Relaxed surfaces of Ti2Al4C5 (R-3m)

Miller indices refer to the conventional cell with roughly a = 3.2 Å, c = 39.0 Å. A slab's termination, or an adsorbate's site, needn't be the most stable one. Unless it was free, the lattice is the bulk crystal's, which may come from another functional.

A (0001) slab (4 Al, 5 C and 2 Ti atoms), relaxed in r2SCAN:
11
Lattice="3.2438 0 0 -1.6219 2.8093 0 0 0 26.0274" pbc="T T F"
Al 0 0 7.429
C 0 1.873 7.667
Al 0 1.873 9.622
C 0 0 10.528
Ti 1.622 0.936 11.8
C 0 1.873 13.014
Ti 0 0 14.227
C 1.622 0.936 15.5
Al 0 1.873 16.405
C 0 1.873 18.36
Al 1.622 0.936 18.598

A (0001) slab with Al2C3Ti2 beyond the crystal's formula (6 Al, 8 C and 4 Ti atoms), relaxed in r2SCAN:
18
Lattice="3.2438 0 0 -1.6219 2.8093 0 0 0 34.6612" pbc="T T F"
Al 0 0 7.498
C 1.622 0.936 8.053
Ti 0 1.873 9.601
C 0 0 10.684
Ti 1.622 0.936 11.942
C 0 1.873 13.214
Al 0 0 14.117
C 0 0 16.056
Al 0 1.873 16.399
Al 0 0 18.262
C 0 1.873 18.606
Al 0 1.873 20.545
C 0 0 21.447
Ti 1.622 0.936 22.719
C 0 1.873 23.977
Ti 0 0 25.06
C 1.622 0.936 26.608
Al 0 1.873 27.163

A (0001) slab with Al6C4 beyond the crystal's formula (14 Al, 14 C and 4 Ti atoms), relaxed in r2SCAN:
32
Lattice="3.2438 0 0 0 5.6185 0 0 0 34.3021" pbc="T T F"
Al 0 3.816 8.339
C 1.622 2.909 9.138
C 0 5.519 9.133
Al 0 1.697 9.641
Al 1.622 4.895 9.937
Al 1.622 2.813 11.596
C 0 1.863 11.759
C 1.622 4.673 11.911
Al 0 5.617 12.071
Al 0 1.944 13.822
Al 1.622 4.626 13.903
C 0 0.029 14.5
C 1.622 2.792 14.637
Ti 1.622 0.951 15.972
Ti 0 3.725 16.001
C 1.622 4.686 17.148
C 0 1.869 17.154
Ti 1.622 2.83 18.301
Ti 0 5.604 18.33
C 0 3.763 19.665
C 1.622 0.908 19.802
Al 0 1.928 20.399
Al 1.622 4.611 20.481
Al 1.622 0.938 22.231
C 0 1.882 22.391
C 1.622 4.692 22.543
Al 0 3.742 22.706
Al 0 1.66 24.365
Al 1.622 4.858 24.661
C 1.622 1.036 25.169
C 0 3.646 25.164
Al 1.622 2.739 25.963

A (0001) slab with Al2 beyond the crystal's formula (6 Al, 5 C and 2 Ti atoms), relaxed in r2SCAN:
13
Lattice="3.2438 0 0 -1.6219 2.8093 0 0 0 29.7482" pbc="T T F"
Al 0 0 7.472
C 0 0 9.549
Al 1.622 0.936 9.595
Al 0 0 11.598
C 1.622 0.936 12.287
Ti 0 1.873 13.717
C 0 0 14.874
Ti 1.622 0.936 16.031
C 0 1.873 17.461
Al 0 0 18.15
C 0 0 20.199
Al 0 1.873 20.154
Al 0 0 22.276
